Relaxed structures: Si0.6875Ge0.3125/Si0.46875Ge0.53125 on Si(110)

Each layer is strained to the substrate's lattice, and an alloy is one quasirandom cell.

A superlattice of the two layers (Ge54Si74), relaxed in r2SCAN:
128
Lattice="7.682 0 0 0 10.864 0 0 0 31.4413" pbc="T T T"
Si 1.941 4.06 0.947
Si 3.836 5.416 0.923
Si 0.007 0.004 0.955
Si 5.737 4.064 0.987
Ge 0.002 5.424 1.002
Si 1.916 9.506 0.958
Si 5.768 9.527 0.993
Si 3.836 10.849 1.004
Si 3.858 1.321 2.932
Si 7.665 1.34 2.879
Ge 1.923 2.709 2.909
Si 5.758 2.685 2.881
Si 0.007 6.822 2.936
Ge 3.836 6.816 2.853
Si 1.897 8.185 2.901
Si 5.787 8.176 2.915
Ge 5.803 4.063 4.828
Ge 3.823 5.436 4.845
Si 3.846 10.827 4.846
Ge 7.678 0.002 4.859
Si 1.885 4.089 4.853
Si 0.022 5.487 4.863
Si 1.936 9.484 4.857
Si 5.746 9.475 4.869
Si 0.005 1.325 6.843
Ge 3.837 1.299 6.819
Ge 1.896 2.739 6.815
Ge 5.786 2.715 6.843
Si 0.002 6.815 6.806
Ge 3.843 6.808 6.844
Si 1.901 8.182 6.822
Si 5.784 8.176 6.824
Si 1.937 4.088 8.771
Si 5.746 4.069 8.795
Si 3.844 5.415 8.774
Ge 7.68 5.462 8.787
Si 1.908 9.504 8.774
Si 5.777 9.501 8.77
Si 3.841 10.827 8.795
Si 0.003 10.86 8.765
Si 3.861 1.317 10.717
Si 7.663 1.34 10.68
Ge 1.921 2.709 10.711
Si 5.762 2.685 10.684
Ge 3.839 6.819 10.693
Si 1.897 8.183 10.716
Si 5.788 8.177 10.713
Si 0.005 6.825 10.752
Ge 5.804 4.061 12.629
Si 3.847 10.831 12.643
Ge 7.677 0.004 12.661
Si 1.885 4.09 12.654
Ge 3.824 5.427 12.675
Si 0.021 5.48 12.674
Si 1.935 9.49 12.668
Si 5.748 9.478 12.664
Si 0.007 1.342 14.63
Ge 3.834 1.327 14.6
Ge 1.891 2.746 14.609
Ge 5.79 2.722 14.642
Si 0.004 6.793 14.634
Si 1.898 8.162 14.614
Si 5.786 8.152 14.6
Ge 3.84 6.807 14.668
Ge 0.009 0.026 16.6
Ge 3.833 0.012 16.635
Ge 1.914 4.113 16.616
Ge 5.768 4.122 16.626
Si 0.006 5.511 16.617
Si 3.836 5.472 16.637
Ge 1.911 9.436 16.636
Ge 5.77 9.462 16.59
Ge 0.001 1.353 18.619
Si 3.838 1.354 18.596
Ge 1.946 2.754 18.632
Ge 5.733 2.755 18.635
Si 0.027 6.75 18.613
Ge 3.813 6.752 18.645
Si 1.891 8.131 18.639
Ge 5.792 8.136 18.627
Ge 3.828 10.847 20.541
Si 1.919 4.078 20.611
Si 5.759 4.113 20.587
Si 0.01 5.418 20.551
Si 3.828 5.419 20.629
Si 1.921 9.444 20.581
Si 5.761 9.495 20.576
Ge 0.012 10.843 20.617
Si 0.028 1.372 22.547
Ge 3.812 1.371 22.54
Si 1.892 2.746 22.533
Ge 5.791 2.748 22.533
Ge 0.024 6.758 22.536
Si 1.947 8.137 22.53
Ge 5.729 8.14 22.523
Si 3.813 6.759 22.552
Ge 0.014 0.034 24.509
Ge 1.918 4.082 24.512
Ge 5.761 4.116 24.539
Si 3.828 5.472 24.507
Ge 1.92 9.437 24.539
Ge 5.761 9.489 24.536
Ge 3.826 0.035 24.565
Si 0.011 5.473 24.55
Ge 0.003 1.352 26.539
Si 3.834 1.358 26.532
Si 0.03 6.746 26.519
Ge 3.81 6.748 26.525
Si 1.892 8.132 26.544
Ge 1.947 2.756 26.551
Ge 5.73 2.754 26.552
Ge 5.792 8.132 26.551
Si 1.92 4.079 28.531
Si 5.758 4.114 28.505
Si 0.01 5.424 28.461
Si 3.828 5.428 28.52
Si 1.922 9.438 28.492
Si 5.759 9.49 28.503
Ge 0.013 10.84 28.537
Ge 3.827 10.842 28.464
Ge 0.02 6.783 30.426
Si 3.817 6.762 30.448
Ge 3.815 1.342 30.479
Si 0.025 1.354 30.482
Si 1.897 2.737 30.459
Ge 5.787 2.742 30.454
Si 1.95 8.158 30.461
Ge 5.726 8.166 30.471
